Relaxed surfaces of Cu19Li9Ba2 (P-3m1)

Miller indices refer to the conventional cell with roughly a = 4.8 Å, c = 24.8 Å. A slab's termination, or an adsorbate's site, needn't be the most stable one. Unless it was free, the lattice is the bulk crystal's, which may come from another functional.

A (0001) slab (4 Ba, 38 Cu and 18 Li atoms, net moment 0.5 μB), relaxed in r2SCAN+rVV10 with the first 44 atoms held:
60
Lattice="4.8101 0 0 0 8.3314 0 0 0 38.7583" pbc="T T F"
Li 2.405 1.389 12.548
Li 0 5.554 12.548
Cu 0 1.388 14.022
Cu 1.203 3.472 14.022
Cu 3.607 3.472 14.022
Cu 2.405 5.554 14.022
Cu 1.202 7.637 14.022
Cu 3.608 7.637 14.022
Li 2.405 1.389 15.495
Li 0 5.554 15.495
Cu 0 2.777 15.989
Cu 2.405 6.943 15.989
Li 0 0 16.487
Li 2.405 4.166 16.487
Cu 2.405 0 17.958
Cu 1.203 2.083 17.958
Cu 3.608 2.083 17.958
Cu 0 4.166 17.958
Cu 1.203 6.249 17.958
Cu 3.608 6.249 17.958
Li 0 0 19.429
Li 2.405 4.166 19.429
Cu 2.405 1.389 19.927
Cu 0 5.554 19.927
Li 0 2.777 20.422
Li 2.405 6.943 20.422
Cu 1.202 0.694 21.894
Cu 3.608 0.694 21.894
Cu 2.405 2.778 21.894
Cu 1.203 4.86 21.894
Cu 3.607 4.86 21.894
Cu 0 6.944 21.894
Li 0 2.777 23.368
Li 2.405 6.943 23.368
Cu 0 0 23.858
Cu 2.405 4.166 23.858
Li 2.405 1.389 24.305
Li 0 5.554 24.305
Cu 0 1.401 25.806
Cu 1.192 3.465 25.806
Cu 3.619 3.465 25.806
Cu 2.405 5.567 25.806
Cu 1.213 7.631 25.806
Cu 3.597 7.631 25.806
Ba 0 2.776 7.992
Ba 2.405 6.939 7.991
Cu 1.213 0.697 10.105
Cu 3.597 0.697 10.105
Cu 2.405 2.761 10.108
Cu 1.192 4.864 10.106
Cu 3.618 4.864 10.106
Cu 0 6.926 10.107
Li 0 2.776 11.613
Li 2.405 6.942 11.613
Cu 2.405 4.164 12.057
Cu 0 8.329 12.056
Ba 2.405 1.335 28.015
Ba 0 5.601 28.011
Li 0 0.255 30.99
Li 2.405 6.555 31.018

A (01-12) slab (6 Ba, 57 Cu and 27 Li atoms, net moment 0.5 μB), relaxed in r2SCAN+rVV10 with the first 30 atoms held:
90
Lattice="4.8101 0 0 0 27.1125 0 0 0 27.2404" pbc="T T F"
Cu 2.405 0 11.864
Li 2.405 13.556 11.864
Li 0 25.713 12.316
Cu 1.202 23.154 12.413
Cu 3.608 23.154 12.413
Li 2.405 20.646 12.493
Cu 2.405 2.301 12.58
Cu 1.192 8.533 12.75
Cu 3.619 8.533 12.75
Li 0 6.001 12.845
Cu 0 19.213 12.942
Cu 2.405 4.599 13.298
Ba 2.405 17.114 13.634
Li 0 3.198 13.75
Cu 0 21.498 13.677
Cu 1.203 0.64 13.846
Cu 3.608 0.64 13.846
Li 2.405 25.195 13.943
Cu 2.405 6.895 14.015
Ba 0 11.278 14.059
Cu 0 23.794 14.394
Cu 2.405 9.179 14.75
Li 2.405 22.391 14.848
Cu 1.213 19.859 14.943
Cu 3.597 19.859 14.943
Cu 0 26.092 15.112
Li 0 7.747 15.199
Cu 1.203 5.239 15.279
Cu 3.607 5.239 15.279
Li 2.405 2.68 15.376
Li 2.405 25.105 7.811
Li 0 20.01 8.256
Cu 0 24.864 8.294
Cu 1.185 22.663 8.414
Cu 3.625 22.663 8.414
Cu 0 0.862 8.642
Li 2.405 4.668 8.83
Cu 1.231 7.152 8.848
Cu 3.579 7.152 8.848
Cu 2.405 18.308 8.874
Cu 2.405 20.617 9.309
Cu 0 3.1 9.384
Ba 0 16.348 9.63
Li 2.405 1.732 9.705
Cu 1.197 26.351 9.845
Cu 3.613 26.351 9.845
Cu 0 5.468 9.955
Ba 2.405 9.861 10.043
Li 0 12.776 10.431
Cu 2.405 22.629 10.44
Li 0 23.935 10.363
Cu 0 7.768 10.818
Cu 1.2 19 10.82
Cu 3.61 19 10.82
Li 0 21.293 10.788
Li 2.405 6.402 11.174
Cu 2.405 24.847 11.228
Cu 1.209 3.915 11.291
Cu 3.601 3.915 11.291
Li 0 1.336 11.373
Li 0 14.769 15.56
Cu 0 1.293 15.817
Li 2.405 26.989 16.29
Cu 1.197 24.421 16.391
Cu 3.613 24.421 16.391
Li 0 21.915 16.514
Cu 0 3.582 16.553
Cu 1.214 9.709 16.746
Cu 3.596 9.709 16.746
Li 2.405 7.252 16.857
Cu 2.405 20.494 16.892
Cu 0 5.848 17.279
Ba 0 18.394 17.543
Li 2.405 4.476 17.662
Cu 2.405 22.796 17.699
Cu 1.216 1.946 17.792
Cu 3.594 1.946 17.792
Ba 2.405 12.488 17.852
Li 0 26.546 17.933
Cu 0 8.136 18.11
Cu 2.405 25.116 18.317
Cu 0 10.47 18.648
Cu 1.175 21.103 18.839
Cu 3.635 21.103 18.839
Li 0 23.598 18.847
Cu 2.405 0.245 18.895
Cu 1.235 6.404 19.211
Cu 3.575 6.404 19.211
Li 0 3.888 19.309
Li 2.405 8.904 19.265

A (01-13) slab (6 Ba, 57 Cu and 27 Li atoms, net moment 0.7 μB), relaxed in r2SCAN+rVV10 with the first 55 atoms held:
90
Lattice="4.8101 0 0 -2.4051 28.668 0 0 0 31.4017" pbc="T T F"
Li 2.405 7.895 12.093
Cu 0 4.193 12.343
Li 2.405 0.492 12.593
Ba 2.405 13.289 12.566
Cu 0 6.569 12.736
Cu -1.202 26.639 13.043
Cu 1.202 26.639 13.043
Cu 0 8.942 13.129
Li 2.405 5.244 13.377
Cu 0 11.306 13.541
Li 2.405 24.166 13.469
Cu 1.203 2.724 13.826
Cu 3.608 2.724 13.826
Li 2.405 17.058 13.826
Cu 0 22.81 14.112
Li 2.405 9.95 14.184
Li 0 0.204 14.275
Cu 0 25.174 14.524
Cu 1.202 7.476 14.61
Cu 3.608 7.476 14.61
Cu 0 27.547 14.916
Li 0 4.956 15.06
Ba 2.405 20.827 15.087
Cu 2.405 1.254 15.31
Cu 1.192 12.206 15.398
Cu 3.619 12.206 15.398
Li 2.405 26.221 15.56
Cu 2.405 3.632 15.701
Li 0 9.711 15.842
Cu -1.213 23.726 16.004
Cu 1.213 23.726 16.004
Cu 2.405 6.009 16.092
Li 0 2.308 16.342
Ba 0 15.105 16.315
Cu 2.405 8.385 16.485
Cu -1.203 28.455 16.792
Cu 1.203 28.455 16.792
Cu 2.405 10.758 16.878
Li 0 7.06 17.126
Li 0 25.982 17.218
Cu 2.405 13.122 17.29
Cu 1.203 4.54 17.575
Cu 3.608 4.54 17.575
Li 0 18.874 17.575
Li 0 11.765 17.933
Cu 2.405 24.626 17.861
Li 2.405 2.02 18.024
Cu 2.405 26.99 18.273
Cu 1.203 9.292 18.359
Cu 3.607 9.292 18.359
Cu 0 0.695 18.666
Li 2.405 6.772 18.809
Ba 0 22.642 18.836
Cu 0 3.07 19.059
Li 0 28.036 19.309
Cu 1.177 8.494 7.959
Cu 3.633 8.494 7.959
Li 0 6.068 8.329
Ba 0 11.268 8.798
Cu 2.405 4.551 9.098
Cu 2.405 6.982 9.323
Li 0 3.357 9.704
Cu 2.405 9.385 9.818
Cu 1.236 0.983 10.135
Cu 3.574 0.983 10.135
Li 0 8.057 10.402
Li 0 27.176 10.53
Cu 1.201 5.607 10.849
Cu 3.609 5.607 10.849
Cu 2.405 25.719 11.219
Li 2.405 3.114 11.367
Cu 2.405 28.11 11.527
Cu 1.212 10.382 11.638
Cu 3.598 10.382 11.638
Li 0 24.422 11.864
Cu 0 1.826 11.96
Cu 0 5.449 19.405
Li 2.405 19.384 19.467
Cu 0 7.74 19.656
Cu -1.198 25.544 19.757
Cu 1.198 25.544 19.757
Li 2.405 4.042 20.149
Cu 1.218 1.588 20.503
Cu 3.592 1.588 20.503
Li 2.405 27.875 21.055
Cu 0 26.429 21.598
Cu 2.405 0.135 21.937
Ba 2.405 24.55 22.547
Cu -1.232 27.358 23.41
Cu 1.232 27.358 23.41

A (10-12) slab (6 Ba, 57 Cu and 27 Li atoms, net moment 0.3 μB), relaxed in r2SCAN+rVV10 with the first 37 atoms held:
90
Lattice="4.8101 0 0 0 27.1125 0 0 0 28.7048" pbc="T T F"
Li 2.405 18.978 12.088
Cu 2.405 5.758 12.209
Cu 0 1.612 12.317
Li 2.405 10.996 12.429
Cu 2.405 24.552 12.429
Cu 0 20.381 12.54
Cu 2.405 16.234 12.648
Li 2.405 3.015 12.77
Ba 0 7.865 12.876
Li 0 25.952 12.881
Li 2.405 21.781 12.993
Li 0 17.659 13.121
Cu 0 3.054 14.242
Cu 1.213 5.124 14.173
Cu 3.597 5.124 14.173
Cu 1.202 0.972 14.298
Cu 3.608 0.972 14.298
Cu 1.203 23.912 14.411
Cu 3.608 23.912 14.411
Cu 2.405 26 14.355
Cu 1.203 19.74 14.523
Cu 3.607 19.74 14.523
Cu 0 21.825 14.466
Cu 1.192 15.588 14.648
Cu 3.619 15.588 14.648
Cu 2.405 17.658 14.58
Li 2.405 3.053 15.7
Li 0 26.043 15.828
Ba 2.405 12.847 15.945
Li 2.405 21.872 15.941
Li 0 17.698 16.052
Cu 0 4.478 16.174
Cu 2.405 0.331 16.281
Li 0 9.716 16.393
Cu 0 23.272 16.393
Cu 2.405 19.1 16.504
Cu 0 14.954 16.612
Li 0 1.458 7.979
Ba 2.405 15.7 7.998
Li 0 20.234 8.124
Li 2.405 24.436 8.05
Cu 2.405 2.83 8.362
Cu 0 25.832 8.487
Cu 2.405 21.681 8.588
Cu 0 17.547 8.718
Li 0 4.372 8.862
Li 2.405 0.128 9.045
Li 0 23.066 9.144
Li 2.405 18.991 9.26
Cu 2.405 4.342 10.244
Cu 1.201 2.264 10.314
Cu 3.609 2.264 10.314
Cu 1.177 6.39 10.262
Cu 3.633 6.39 10.262
Cu 0 0.176 10.383
Cu 1.203 25.197 10.435
Cu 3.607 25.197 10.435
Cu 1.2 21.035 10.547
Cu 3.61 21.035 10.547
Cu 2.405 23.118 10.482
Cu 0 18.954 10.608
Cu 1.216 16.864 10.681
Cu 3.594 16.864 10.681
Li 0 4.364 11.704
Li 2.405 0.221 11.889
Ba 0 14.137 12.025
Li 0 23.159 11.998
Li 0 1.703 16.776
Ba 2.405 6.579 16.789
Li 2.405 24.641 16.938
Li 0 20.501 17.045
Li 2.405 16.341 17.219
Cu 1.188 3.773 18.111
Cu 3.622 3.773 18.111
Cu 1.186 26.75 18.211
Cu 3.624 26.75 18.211
Cu 2.405 1.697 18.289
Cu 1.214 22.591 18.323
Cu 3.596 22.591 18.323
Cu 0 24.695 18.286
Cu 1.188 18.428 18.436
Cu 3.622 18.428 18.436
Cu 2.405 20.535 18.386
Cu 1.22 14.228 18.545
Cu 3.59 14.228 18.545
Cu 0 16.361 18.503
Li 2.405 12.073 19.476
Li 0 1.585 19.711
Cu 2.405 3.256 20.095
Ba 0 5.245 20.599
